Relaxed crystal structures

NdCoB5O10 (P21/c), relaxed in r2SCAN+U:
{"group": "P2_1/c", "cell": {"a": 8.695, "b": 7.618, "c": 12.52, "beta": 131.05}, "sites": [["Nd", "4e", 0.0532, 0.1865, 0.235], ["Co", "4e", 0.4741, 0.59, 0.8742], ["B", "4e", 0.0929, 0.6724, 0.6089], ["B", "4e", 0.1562, 0.5944, 0.0039], ["B", "4e", 0.2702, 0.0339, 0.052], ["B", "4e", 0.353, 0.5807, 0.2649], ["B", "4e", 0.4853, 0.185, 0.9144], ["O", "4e", 0.0293, 0.7221, 0.989], ["O", "4e", 0.0867, 0.1076, 0.9141], ["O", "4e", 0.118, 0.5418, 0.8862], ["O", "4e", 0.2125, 0.719, 0.2395], ["O", "4e", 0.2269, 0.5219, 0.6435], ["O", "4e", 0.3189, 0.5346, 0.1357], ["O", "4e", 0.3224, 0.0822, 0.8113], ["O", "4e", 0.3199, 0.6264, 0.5093], ["O", "4e", 0.4332, 0.1535, 0.4306], ["O", "4e", 0.4426, 0.1519, 0.1291]]}

Co2FeO4 (P4322), relaxed in r2SCAN+U:
{"group": "P4_322", "cell": {"a": 5.908, "c": 8.507}, "sites": [["Co", "4a", 0, 0.247, 0], ["Fe", "4b", 0.5, 0.2472, 0], ["Co", "4c", 0.2498, 0.2498, 0.625], ["O", "8d", 0.9829, 0.2464, 0.7606], ["O", "8d", 0.5187, 0.2466, 0.7608]]}

BaCoSiO4 (P63), relaxed in r2SCAN+U:
{"group": "P6_3", "cell": {"a": 9.136, "c": 8.683}, "sites": [["Ba", "2a", 0, 0, 0], ["Ba", "2b", "1/3", "2/3", 0.0322], ["Ba", "2b", "1/3", "2/3", 0.538], ["Co", "6c", 0.0132, 0.3279, 0.2219], ["Si", "6c", 0.013, 0.3414, 0.8245], ["O", "6c", 0.0729, 0.3468, 1.0028], ["O", "6c", 0.0852, 0.2367, 0.7289], ["O", "6c", 0.0951, 0.5371, 0.7673], ["O", "6c", 0.1929, 0.7592, 0.3119]]}
